Relaxed structures: Pm-3m TaIr3(100) on Fd-3m NdMg2(100)

5 cells of TaIr3(100) on 2 of NdMg2(100), with [02-1] along [001]; the film is strained by −0.4% and −0.4% in the plane and +0.4% along its normal. The learned potential PET-MAD placed the film on the substrate, for up to three pairs of terminations. DFT then relaxed up to 6 Å on each side of the interface, with the rest of the substrate held and the rest of the film rigid, and the same atoms of each slab alone.

The interface (45 Ir, 24 Mg, 12 Nd and 15 Ta atoms), relaxed in r2SCAN+rVV10:
96
Lattice="6.1185 6.1185 0 -6.1185 6.1185 0 0 0 35.84" pbc="T T F"
Mg -1.541 3.06 6.527
Mg 1.532 3.057 6.528
Mg -1.541 9.178 6.527
Mg 1.532 9.175 6.528
Nd -3.069 6.113 7.566
Nd 3.049 6.113 7.566
Mg -0.006 1.512 8.608
Mg -0.002 4.606 8.609
Mg -0.006 7.631 8.608
Mg -0.002 10.725 8.609
Nd 3.053 3.063 9.58
Nd 3.053 9.181 9.58
Mg -4.587 6.12 10.782
Mg -1.533 6.116 10.787
Mg 1.532 6.121 10.782
Mg 4.586 6.116 10.787
Nd 0 3.059 11.889
Nd 0 9.178 11.889
Mg -3.059 4.589 12.971
Mg 3.059 4.589 12.971
Mg -3.059 7.648 12.971
Mg 3.059 7.648 12.971
Nd 0.005 12.23 14.074
Nd -0.035 6.105 14.151
Mg 1.366 3.064 14.905
Mg 1.373 9.155 14.9
Mg -1.504 3.014 15.036
Mg -1.478 9.155 15.022
Nd 3.106 6.098 16.792
Nd -2.996 6.15 17.11
Mg -0.168 4.53 17.405
Mg -0.129 10.681 17.386
Nd 2.774 3.063 17.603
Mg -0.07 7.595 17.646
Mg -0.081 1.487 17.662
Nd 2.726 9.033 17.652
Ir -4.293 7.04 19.641
Ir 1.874 7.036 19.624
Ir -1.755 2.143 19.715
Ir 0.629 3.364 19.687
Ir -3.013 4.646 19.704
Ir 3.089 4.677 19.691
Ir -0.622 5.833 19.675
Ir 5.53 5.839 19.689
Ir -1.802 8.243 19.678
Ir 0.626 9.509 19.675
Ta 1.238 5.221 21.497
Ta -2.422 6.46 21.52
Ta 2.465 8.872 21.472
Ta -1.195 10.115 21.505
Ta 0.038 1.543 21.553
Ir 2.482 2.771 21.555
Ir -1.193 4.005 21.584
Ir -4.876 5.218 21.568
Ir 3.695 6.458 21.593
Ir 0.043 7.658 21.569
Ir -1.81 2.159 23.535
Ir 0.636 3.388 23.537
Ir -3.034 4.605 23.532
Ir 3.085 4.604 23.532
Ir -0.584 5.834 23.54
Ir 5.537 5.829 23.543
Ir -4.255 7.059 23.535
Ir 1.859 7.058 23.534
Ir -1.809 8.279 23.532
Ir 0.64 9.5 23.535
Ta 0.026 1.548 25.434
Ta 1.249 5.219 25.434
Ta -2.422 6.443 25.434
Ta 2.473 8.89 25.434
Ta -1.198 10.114 25.434
Ir 2.474 2.772 25.478
Ir -1.197 3.996 25.478
Ir -4.868 5.22 25.478
Ir 3.698 6.443 25.478
Ir 0.027 7.667 25.478
Ir -1.808 2.159 27.443
Ir 0.639 3.38 27.442
Ir -3.032 4.604 27.442
Ir 3.086 4.606 27.443
Ir -0.585 5.83 27.443
Ir 5.534 5.828 27.442
Ir -4.256 7.054 27.443
Ir 1.863 7.051 27.442
Ir -1.808 8.275 27.442
Ir 0.639 9.501 27.443
Ta 0.027 1.548 29.336
Ir 2.478 2.765 29.334
Ir -1.193 3.989 29.334
Ir -4.864 5.213 29.334
Ta 1.251 5.219 29.336
Ta -2.42 6.443 29.336
Ir 3.701 6.436 29.334
Ir 0.03 7.66 29.334
Ta 2.475 8.89 29.336
Ta -1.196 10.114 29.336

The strained slab of Pm-3m TaIr3(100) alone (45 Ir and 15 Ta atoms), relaxed in r2SCAN+rVV10:
60
Lattice="6.1185 6.1185 0 -6.1185 6.1185 0 0 0 23.04" pbc="T T F"
Ir -1.849 2.12 6.716
Ir 0.598 3.344 6.716
Ir -3.073 4.567 6.716
Ir 3.045 4.568 6.716
Ir -0.626 5.791 6.716
Ir 5.493 5.791 6.716
Ir -4.297 7.015 6.716
Ir 1.822 7.015 6.716
Ir -1.849 8.238 6.716
Ir 0.598 9.462 6.716
Ta -0.014 1.508 8.468
Ta 1.21 5.179 8.468
Ta -2.461 6.403 8.468
Ta 2.433 8.85 8.468
Ta -1.238 10.074 8.468
Ir 2.433 2.732 8.576
Ir -1.238 3.956 8.576
Ir -4.909 5.18 8.576
Ir 3.657 6.403 8.576
Ir -0.014 7.627 8.576
Ir -1.849 2.12 10.521
Ir 0.598 3.344 10.521
Ir -3.073 4.567 10.521
Ir 3.045 4.568 10.521
Ir -0.626 5.791 10.521
Ir 5.493 5.791 10.521
Ir -4.297 7.015 10.521
Ir 1.822 7.015 10.521
Ir -1.85 8.239 10.521
Ir 0.598 9.462 10.521
Ta -0.015 1.508 12.423
Ta 1.209 5.179 12.423
Ta -2.462 6.403 12.423
Ta 2.433 8.851 12.423
Ta -1.238 10.074 12.423
Ir 2.434 2.732 12.467
Ir -1.237 3.956 12.467
Ir -4.908 5.18 12.467
Ir 3.658 6.403 12.467
Ir -0.013 7.627 12.467
Ir -1.849 2.119 14.432
Ir 0.599 3.341 14.431
Ir -3.072 4.564 14.431
Ir 3.046 4.566 14.432
Ir -0.625 5.79 14.432
Ir 5.494 5.788 14.431
Ir -4.296 7.014 14.432
Ir 1.823 7.012 14.431
Ir -1.848 8.235 14.431
Ir 0.599 9.461 14.432
Ta -0.013 1.508 16.325
Ir 2.438 2.725 16.323
Ir -1.234 3.949 16.323
Ir -4.905 5.173 16.323
Ta 1.211 5.179 16.325
Ta -2.46 6.403 16.325
Ir 3.661 6.397 16.323
Ir -0.01 7.62 16.323
Ta 2.435 8.851 16.325
Ta -1.236 10.074 16.325

The interface (45 Ir, 24 Mg, 12 Nd and 15 Ta atoms), relaxed in r2SCAN+rVV10:
96
Lattice="6.1185 6.1185 0 -6.1185 6.1185 0 0 0 38.4" pbc="T T F"
Mg 1.835 3.052 7.654
Mg 1.835 9.171 7.654
Nd -3.032 6.111 8.663
Nd 3.087 6.111 8.663
Mg 0.002 1.533 9.591
Mg 0.003 4.58 9.591
Mg 0.002 7.652 9.591
Mg 0.003 10.699 9.591
Nd 3.023 3.06 10.675
Nd 3.023 9.179 10.675
Mg -4.587 6.118 11.8
Mg -1.525 6.117 11.8
Mg 1.531 6.118 11.8
Mg 4.593 6.117 11.8
Nd -0.003 3.058 12.918
Nd -0.003 9.176 12.918
Mg -3.059 4.589 13.984
Mg 3.059 4.589 13.984
Mg -3.059 7.648 13.984
Mg 3.059 7.648 13.984
Nd 5.946 6.096 15.318
Nd -0.193 6.095 15.367
Mg 1.431 3.155 15.973
Mg 1.413 9.21 15.964
Mg -1.62 3.015 16.443
Mg -1.635 9.109 16.48
Nd -3.351 6.032 16.832
Nd 2.845 6.073 16.924
Nd 1.129 2.084 18.866
Nd 1.079 8.295 18.971
Mg 0.051 5.063 19.059
Mg -0.018 11.222 19.061
Mg 3.473 3.947 19.315
Mg -2.635 4.012 19.27
Mg -1.732 7.327 19.27
Mg 4.419 7.409 19.329
Ir -0.835 3.179 21.139
Ir -0.82 9.276 21.127
Ir 0.352 0.717 21.201
Ir 1.596 4.414 21.176
Ir -2.069 5.625 21.229
Ir 4.039 5.624 21.21
Ir 0.358 6.798 21.207
Ir -3.314 8.092 21.212
Ir 2.819 8.063 21.225
Ir 1.594 10.508 21.169
Ta 3.433 3.787 23.017
Ta -0.252 4.99 23.035
Ta -3.909 6.227 23.008
Ta 4.671 7.46 23.028
Ta 0.977 8.691 23
Ir 0.985 2.574 23.082
Ir -2.687 3.783 23.09
Ir 2.209 6.23 23.097
Ir -1.452 7.471 23.093
Ir -0.251 11.104 23.088
Ir 0.371 0.728 25.044
Ir -0.852 3.173 25.05
Ir 1.599 4.396 25.055
Ir -2.075 5.619 25.056
Ir 4.046 5.621 25.056
Ir 0.369 6.844 25.05
Ir -3.3 8.068 25.05
Ir 2.819 8.07 25.051
Ir -0.85 9.294 25.052
Ir 1.594 10.513 25.051
Ta 3.43 3.786 26.949
Ta -0.241 5.009 26.949
Ta -3.912 6.233 26.949
Ta 4.654 7.457 26.949
Ta 0.983 8.681 26.949
Ir 0.984 2.562 26.993
Ir -2.687 3.786 26.993
Ir 2.208 6.233 26.993
Ir -1.463 7.457 26.993
Ir -0.239 11.128 26.993
Ir 0.373 0.725 28.958
Ir -0.851 3.17 28.956
Ir 1.596 4.396 28.958
Ir -2.075 5.62 28.958
Ir 4.044 5.618 28.956
Ir 0.373 6.841 28.956
Ir -3.298 8.065 28.956
Ir 2.82 8.067 28.958
Ir -0.851 9.291 28.958
Ir 1.597 10.513 28.956
Ir 0.988 2.555 30.848
Ir -2.683 3.779 30.848
Ir 2.211 6.226 30.848
Ir -1.46 7.45 30.848
Ir -0.236 11.121 30.848
Ta 3.432 3.786 30.85
Ta -0.239 5.009 30.85
Ta -3.91 6.233 30.85
Ta 4.656 7.457 30.85
Ta 0.985 8.68 30.85

The interface (45 Ir, 24 Mg, 12 Nd and 15 Ta atoms), relaxed in r2SCAN+rVV10:
96
Lattice="6.1185 6.1185 0 -6.1185 6.1185 0 0 0 36" pbc="T T F"
Nd -6.112 6.113 6.507
Nd 0.006 6.113 6.507
Mg -1.552 3.055 7.278
Mg 1.542 3.056 7.276
Mg -1.552 9.174 7.278
Mg 1.542 9.175 7.276
Nd -3.06 6.112 8.349
Nd 3.058 6.112 8.349
Mg 0.001 1.525 9.491
Mg 0.003 4.592 9.493
Mg 0.001 7.644 9.491
Mg 0.004 10.71 9.493
Nd -3.063 3.062 10.578
Nd 3.056 3.062 10.578
Mg -4.589 6.119 11.675
Mg -1.53 6.119 11.675
Mg 1.53 6.119 11.675
Mg 4.589 6.119 11.675
Nd 0 3.059 12.757
Nd 0 9.178 12.757
Mg -3.067 4.591 13.881
Mg 3.055 4.588 13.869
Mg -3.049 7.651 13.879
Mg 3.066 7.654 13.867
Nd 0.002 0.041 14.77
Nd -0.002 6.086 14.77
Mg 1.551 2.979 16.038
Mg -1.549 3.146 16.048
Mg 1.54 9.089 16.02
Mg -1.539 9.272 16.028
Nd -3.051 6.124 17.542
Nd 3.068 6.124 17.456
Mg -0.288 7.551 17.929
Mg 0.306 10.811 17.928
Mg -0.295 1.401 17.962
Mg 0.315 4.725 17.961
Ir -3.668 4.24 19.784
Ir 2.444 4.254 19.782
Ir -1.242 5.525 19.828
Ir 4.877 5.526 19.823
Ir -4.856 6.72 19.828
Ir 1.263 6.718 19.822
Ir -2.429 8.005 19.785
Ir 3.696 7.991 19.782
Ir 0.01 3.063 19.894
Ir 0.011 9.182 19.903
Ta -3.049 6.122 21.619
Ta -0.625 1.218 21.652
Ir 1.843 2.431 21.73
Ir -1.822 3.696 21.73
Ta 0.646 4.908 21.652
Ir 3.07 6.123 21.699
Ir -0.619 7.336 21.728
Ta 1.847 8.565 21.658
Ta -1.826 9.799 21.658
Ir 0.64 11.027 21.728
Ir 0.011 3.063 23.683
Ir -3.661 4.289 23.681
Ir 2.456 4.293 23.678
Ir -1.214 5.507 23.683
Ir 4.909 5.508 23.677
Ir -4.883 6.738 23.683
Ir 1.232 6.737 23.677
Ir -2.436 7.955 23.681
Ir 3.684 7.952 23.678
Ir 0.011 9.182 23.683
Ta -0.602 1.228 25.58
Ir 1.847 2.451 25.623
Ir -1.824 3.675 25.623
Ta 0.622 4.899 25.58
Ta -3.049 6.122 25.58
Ir 3.071 6.123 25.623
Ir -0.6 7.346 25.623
Ta 1.845 8.57 25.58
Ta -1.826 9.794 25.58
Ir 0.623 11.018 25.623
Ir 0.012 3.06 27.588
Ir -3.659 4.284 27.588
Ir 2.459 4.286 27.589
Ir -1.212 5.51 27.589
Ir 4.907 5.507 27.588
Ir -4.883 6.733 27.589
Ir 1.236 6.731 27.588
Ir -2.436 7.955 27.588
Ir 3.683 7.957 27.589
Ir 0.012 9.181 27.589
Ta -0.6 1.228 29.481
Ir 1.85 2.445 29.479
Ir -1.821 3.668 29.479
Ta 0.624 4.899 29.481
Ta -3.047 6.122 29.481
Ir 3.074 6.116 29.479
Ir -0.597 7.34 29.479
Ta 1.847 8.57 29.481
Ta -1.824 9.793 29.481
Ir 0.627 11.011 29.479
